Relaxed structures from a DFT study of these cases:
- off-center O on Si's site in NiSi (Pnma)
- interstitial O in NiSi (Pnma)
- off-center O on Ni's site in NiSi (Pnma)

They can include metastable forms and reference structures, such as a clean host or a free molecule. Learned potentials proposed many of the starting structures, and made any amorphous part.

A periodic cell (Ni96OSi95), relaxed in r2SCAN:
192
Lattice="-10.2237 10.0283 0 10.2237 10.0283 0 0 -10.0283 -11.1466" pbc="T T T"
Si 0.915 -5.853 -10.676
Si -4.197 -2.514 -10.68
Si 0.911 -2.507 -10.678
Si 6.028 -2.513 -10.692
Si -9.312 0.83 -10.683
Si -4.197 0.84 -10.682
Si 0.913 0.833 -10.687
Si 6.026 0.836 -10.676
Si -4.202 4.176 -10.677
Si 0.908 4.176 -10.683
Si 6.032 4.17 -10.691
Si 0.902 7.519 -10.702
Ni -2.591 -4.182 -10.096
Ni 2.519 -4.181 -10.091
Ni -7.711 -0.841 -10.102
Ni -2.593 -0.833 -10.111
Ni 2.521 -0.836 -10.096
Ni 7.628 -0.837 -10.09
Ni -7.709 2.497 -10.083
Ni -2.598 2.508 -10.089
Ni 2.508 2.505 -10.094
Ni 7.632 2.506 -10.092
Ni -2.597 5.844 -10.089
Ni 2.51 5.851 -10.1
Ni -0.035 -7.525 -9.41
Ni -0.038 -4.176 -9.409
Ni -5.158 -0.838 -9.425
Ni -0.041 -0.838 -9.413
Ni 5.077 -0.84 -9.415
Ni -5.152 2.504 -9.403
Ni -0.047 2.501 -9.417
Ni 5.07 2.509 -9.416
Ni 5.072 5.823 -9.432
Ni -5.151 5.851 -9.409
Ni -0.041 5.85 -9.415
Ni -0.043 9.185 -9.418
Si -1.637 -5.852 -8.821
Si -1.648 -2.504 -8.808
Si 3.475 -2.507 -8.827
Si -6.745 0.822 -8.817
Si -1.649 0.834 -8.822
Si 3.471 0.837 -8.825
Si 8.583 0.835 -8.823
Si -6.752 4.174 -8.822
Si -1.645 4.174 -8.821
Si 3.455 4.178 -8.825
Si -1.644 7.518 -8.824
Si 3.464 7.515 -8.836
Si 1.65 -4.178 -7.894
Si -3.465 -0.845 -7.941
Si 1.648 -0.833 -7.9
Si -8.58 2.496 -7.885
Si -3.48 2.487 -7.881
Si 1.629 2.497 -7.899
Si 6.751 2.518 -7.897
Si -3.468 5.847 -7.894
Si 6.764 5.834 -7.907
Si 1.639 5.851 -7.892
Si -3.469 9.197 -7.893
Si 1.638 9.191 -7.905
Ni 5.134 7.401 -7.379
Ni 0.043 -5.839 -7.304
Ni 0.063 -2.506 -7.316
Ni -5.08 0.793 -7.276
Ni 0.032 0.817 -7.307
Ni 5.153 0.847 -7.306
Ni -5.071 4.176 -7.305
Ni 0.033 4.172 -7.307
Ni 5.142 4.177 -7.321
Ni -5.071 7.523 -7.303
Ni 0.039 7.519 -7.308
Ni 0.039 10.862 -7.308
Ni -2.542 -2.505 -6.666
Ni 2.611 -2.5 -6.629
Ni -2.537 0.808 -6.624
Ni 2.599 0.84 -6.627
Ni -7.626 4.171 -6.625
Ni -2.516 4.172 -6.626
Ni 2.585 4.169 -6.629
Ni 7.707 4.182 -6.63
Ni -2.518 7.521 -6.626
Ni 2.6 7.541 -6.633
Ni 2.609 10.846 -6.627
Ni -2.521 10.875 -6.626
Si -0.932 -4.151 -6.037
Si -0.942 -0.862 -6.03
Si 4.206 -0.827 -6.039
Si -6.024 2.497 -6.039
Si -0.92 2.49 -6.043
Si 4.202 2.52 -6.032
Si -6.025 5.849 -6.039
Si -0.915 5.846 -6.037
Si 4.188 5.827 -6.019
Si 4.3 9.102 -5.975
Si -0.92 9.197 -6.04
Si -0.907 12.539 -6.039
O 5.561 8.05 -5.512
Si 0.92 -2.502 -5.118
Si 0.906 0.824 -5.116
Si -4.215 0.855 -5.069
Si -4.194 4.179 -5.115
Si 0.912 4.18 -5.11
Si 6.012 4.24 -5.111
Si -4.195 7.521 -5.107
Si 0.912 7.528 -5.118
Si -4.197 10.881 -5.105
Si 0.924 10.858 -5.115
Si 0.912 14.214 -5.111
Ni -2.599 -0.755 -4.498
Ni 2.528 -0.829 -4.521
Ni -2.591 2.503 -4.517
Ni 2.512 2.504 -4.521
Ni -2.595 5.849 -4.52
Ni 7.647 5.774 -4.514
Ni -7.702 5.854 -4.523
Ni 2.507 5.859 -4.514
Ni -2.598 9.2 -4.52
Ni 2.53 9.178 -4.525
Ni 2.519 12.527 -4.521
Ni -2.595 12.557 -4.522
Ni -0.031 -0.842 -3.84
Ni -5.155 2.539 -3.829
Ni -0.038 2.505 -3.842
Ni 5.074 2.528 -3.844
Ni -5.149 5.847 -3.84
Ni 4.991 5.807 -3.811
Ni -0.036 5.853 -3.841
Ni -5.149 9.196 -3.841
Ni -0.034 9.197 -3.843
Ni -0.034 12.532 -3.843
Ni -0.03 15.885 -3.843
Ni 5.031 9.232 -3.746
Si -1.637 4.176 -3.251
Si -6.751 7.523 -3.252
Si -1.638 7.525 -3.255
Si 8.526 7.519 -3.326
Si -1.644 10.875 -3.256
Si 3.485 10.864 -3.252
Si -1.636 0.838 -3.242
Si 3.474 0.843 -3.25
Si -6.764 4.183 -3.248
Si 3.471 4.174 -3.243
Si 3.471 7.519 -3.226
Si -1.63 14.206 -3.241
Si 6.729 5.858 -2.383
Si -3.468 2.508 -2.319
Si 1.641 2.503 -2.323
Si -3.465 5.85 -2.323
Si 1.638 5.852 -2.313
Si -8.586 9.188 -2.328
Si -3.47 9.196 -2.323
Si 1.645 9.19 -2.326
Si 6.756 9.175 -2.33
Si -3.469 12.548 -2.324
Si 1.643 12.534 -2.324
Si 1.636 15.886 -2.326
Ni 0.007 17.548 -1.758
Ni 0.039 0.831 -1.732
Ni -5.074 4.184 -1.734
Ni 0.042 4.175 -1.729
Ni 5.147 4.155 -1.706
Ni -5.07 7.52 -1.732
Ni 0.037 7.522 -1.732
Ni 5.155 7.512 -1.733
Ni -5.072 10.871 -1.734
Ni 0.039 10.867 -1.737
Ni 5.151 10.888 -1.709
Ni 0.041 14.207 -1.732
Ni -2.511 4.178 -1.055
Ni -7.632 7.523 -1.059
Ni -2.517 7.523 -1.055
Ni 7.706 7.501 -1.06
Ni -7.631 10.858 -1.053
Ni -2.518 10.867 -1.058
Ni 2.596 10.863 -1.057
Ni 7.703 10.857 -1.051
Ni -2.525 14.228 -1.057
Ni 2.589 14.21 -1.054
Ni 2.593 4.174 -1.049
Ni 2.59 7.522 -1.042
Si -0.913 2.503 -0.462
Si -6.031 5.848 -0.468
Si 4.199 5.844 -0.464
Si -0.91 5.85 -0.461
Si -6.026 9.195 -0.469
Si -0.909 9.195 -0.467
Si 4.203 9.193 -0.47
Si 9.298 9.182 -0.472
Si -0.926 12.54 -0.468
Si 4.191 12.546 -0.457
Si -0.918 15.881 -0.468
Si -6.033 12.525 -0.449

A periodic cell (Ni96OSi95), relaxed in r2SCAN:
192
Lattice="-10.2237 10.0283 0 10.2237 10.0283 0 0 -10.0283 -11.1466" pbc="T T T"
Si 0.914 -5.849 -10.681
Si -4.203 -2.507 -10.678
Si 0.914 -2.507 -10.685
Si 6.017 -2.507 -10.683
Si -9.311 0.836 -10.686
Si -4.195 0.847 -10.693
Si 0.914 0.834 -10.681
Si 6.026 0.841 -10.674
Si -4.198 4.173 -10.674
Si 0.913 4.178 -10.686
Si 6.029 4.168 -10.693
Si 0.918 7.521 -10.676
Ni -2.597 -4.18 -10.104
Ni 2.516 -4.176 -10.092
Ni -7.71 -0.833 -10.098
Ni -2.597 -0.834 -10.104
Ni 2.516 -0.838 -10.092
Ni 7.627 -0.835 -10.089
Ni -7.713 2.503 -10.087
Ni -2.592 2.507 -10.092
Ni 2.511 2.511 -10.087
Ni 7.632 2.507 -10.092
Ni -2.596 5.849 -10.089
Ni 2.514 5.847 -10.098
Ni -0.037 -7.522 -9.412
Ni -0.042 -4.176 -9.412
Ni -5.159 -0.813 -9.441
Ni -0.042 -0.838 -9.412
Ni 5.071 -0.833 -9.411
Ni -5.152 2.505 -9.408
Ni -0.037 2.508 -9.412
Ni 5.071 2.509 -9.408
Ni -5.153 5.847 -9.411
Ni -0.038 5.846 -9.41
Ni 5.065 5.827 -9.441
Ni -0.038 9.196 -9.41
Si -1.644 -5.845 -8.824
Si -1.652 -2.507 -8.818
Si 3.471 -2.507 -8.823
Si -6.757 0.831 -8.817
Si -1.644 0.831 -8.824
Si 3.468 0.838 -8.822
Si 8.581 0.837 -8.82
Si -6.756 4.176 -8.822
Si -1.643 4.177 -8.82
Si 3.466 4.183 -8.817
Si -1.64 7.521 -8.824
Si 3.474 7.521 -8.845
Si 1.64 -4.18 -7.894
Si -3.494 -0.841 -7.916
Si 1.64 -0.835 -7.894
Si -8.576 2.494 -7.888
Si -3.47 2.496 -7.891
Si 1.648 2.521 -7.888
Si 6.754 2.518 -7.891
Si -3.473 5.849 -7.895
Si 1.646 5.855 -7.895
Si 6.73 5.855 -7.916
Si -3.473 9.194 -7.895
Si 1.646 9.187 -7.895
Ni 5.12 7.521 -7.368
Ni 0.045 -5.863 -7.31
Ni 0.038 -2.507 -7.295
Ni -5.073 0.827 -7.309
Ni 0.045 0.849 -7.31
Ni 5.151 0.848 -7.305
Ni -5.073 4.166 -7.305
Ni 0.04 4.176 -7.305
Ni 5.15 4.187 -7.309
Ni -5.073 7.521 -7.306
Ni 0.043 7.521 -7.31
Ni 0.04 10.867 -7.305
Ni -2.576 -2.507 -6.683
Ni 2.602 -2.507 -6.629
Ni -2.519 0.817 -6.634
Ni 2.599 0.842 -6.626
Ni -7.625 4.172 -6.626
Ni -2.52 4.18 -6.627
Ni 2.612 4.206 -6.622
Ni 7.705 4.197 -6.634
Ni -2.52 7.521 -6.628
Ni 2.614 7.521 -6.629
Ni 2.612 10.837 -6.622
Ni -2.52 10.862 -6.627
Si -0.904 -4.197 -6.035
Si -0.904 -0.817 -6.035
Si 4.199 -0.831 -6.04
Si -6.019 2.489 -6.034
Si -0.922 2.505 -6.038
Si 4.204 2.525 -6.034
Si -6.024 5.845 -6.04
Si -0.913 5.852 -6.038
Si 4.256 5.896 -6.006
Si 4.256 9.146 -6.006
Si -0.913 9.19 -6.038
Si -0.922 12.538 -6.038
Si 0.918 -2.507 -5.123
Si -4.194 0.794 -5.1
Si 0.915 0.831 -5.108
Si -4.204 4.174 -5.11
Si 0.919 4.182 -5.112
Si 6.03 4.22 -5.1
Si -4.2 7.521 -5.11
Si 0.923 7.521 -5.117
Si -4.204 10.868 -5.11
Si 0.919 10.861 -5.112
Si 0.915 14.211 -5.108
O 6.798 7.521 -5.014
Ni -2.592 -0.835 -4.455
Ni 2.519 -0.833 -4.522
Ni -2.601 2.519 -4.526
Ni 2.517 2.512 -4.522
Ni -7.704 5.847 -4.522
Ni -2.596 5.849 -4.52
Ni 7.632 5.849 -4.455
Ni 2.519 5.853 -4.525
Ni -2.596 9.193 -4.52
Ni 2.519 9.189 -4.525
Ni -2.601 12.524 -4.526
Ni 2.517 12.53 -4.522
Ni -0.036 -0.861 -3.844
Ni -5.15 2.496 -3.843
Ni -0.042 2.501 -3.845
Ni 5.073 2.518 -3.843
Ni -5.149 5.849 -3.841
Ni 5.024 5.815 -3.8
Ni -0.038 5.853 -3.841
Ni -5.149 9.194 -3.841
Ni -0.038 9.19 -3.841
Ni 5.024 9.228 -3.8
Ni -0.042 12.541 -3.845
Ni -0.036 15.904 -3.844
Si -1.647 0.833 -3.261
Si 3.472 0.842 -3.255
Si -6.752 4.172 -3.255
Si -1.638 4.179 -3.253
Si 3.482 4.181 -3.251
Si -6.752 7.521 -3.251
Si -1.641 7.521 -3.25
Si 3.493 7.521 -3.265
Si -1.638 10.864 -3.253
Si 3.482 10.861 -3.251
Si -1.647 14.209 -3.261
Si 8.583 7.521 -3.201
Si -3.464 2.502 -2.331
Si 1.64 2.509 -2.327
Si -3.471 5.846 -2.321
Si 6.725 5.845 -2.303
Si 1.647 5.855 -2.331
Si -8.579 9.191 -2.325
Si -3.471 9.196 -2.321
Si 1.647 9.187 -2.331
Si 6.725 9.197 -2.303
Si -3.464 12.541 -2.331
Si 1.64 12.534 -2.327
Si 1.645 15.88 -2.325
Ni 0.035 0.833 -1.738
Ni -5.072 4.168 -1.742
Ni 0.042 4.176 -1.735
Ni 5.147 4.152 -1.705
Ni -5.071 7.521 -1.734
Ni 0.039 7.521 -1.733
Ni 5.152 7.521 -1.737
Ni -5.072 10.875 -1.742
Ni 0.042 10.867 -1.735
Ni 5.147 10.891 -1.705
Ni 0.035 14.21 -1.738
Ni 0.05 17.55 -1.716
Ni -2.513 4.174 -1.058
Ni 2.592 4.182 -1.055
Ni -7.624 7.521 -1.053
Ni -2.522 7.521 -1.055
Ni 2.595 7.521 -1.056
Ni -7.633 10.865 -1.058
Ni -2.513 10.869 -1.058
Ni 2.592 10.86 -1.055
Ni 7.706 10.862 -1.05
Ni -2.518 14.209 -1.05
Ni 2.591 14.206 -1.058
Ni 7.707 7.521 -1.036
Si -0.912 2.504 -0.462
Si -6.028 5.841 -0.476
Si -0.913 5.848 -0.466
Si 4.197 5.846 -0.465
Si -6.028 9.201 -0.476
Si -0.913 9.194 -0.466
Si 4.197 9.196 -0.465
Si 9.31 9.196 -0.458
Si -6.034 12.526 -0.45
Si -0.912 12.538 -0.462
Si 4.189 12.544 -0.45
Si -0.914 15.875 -0.458
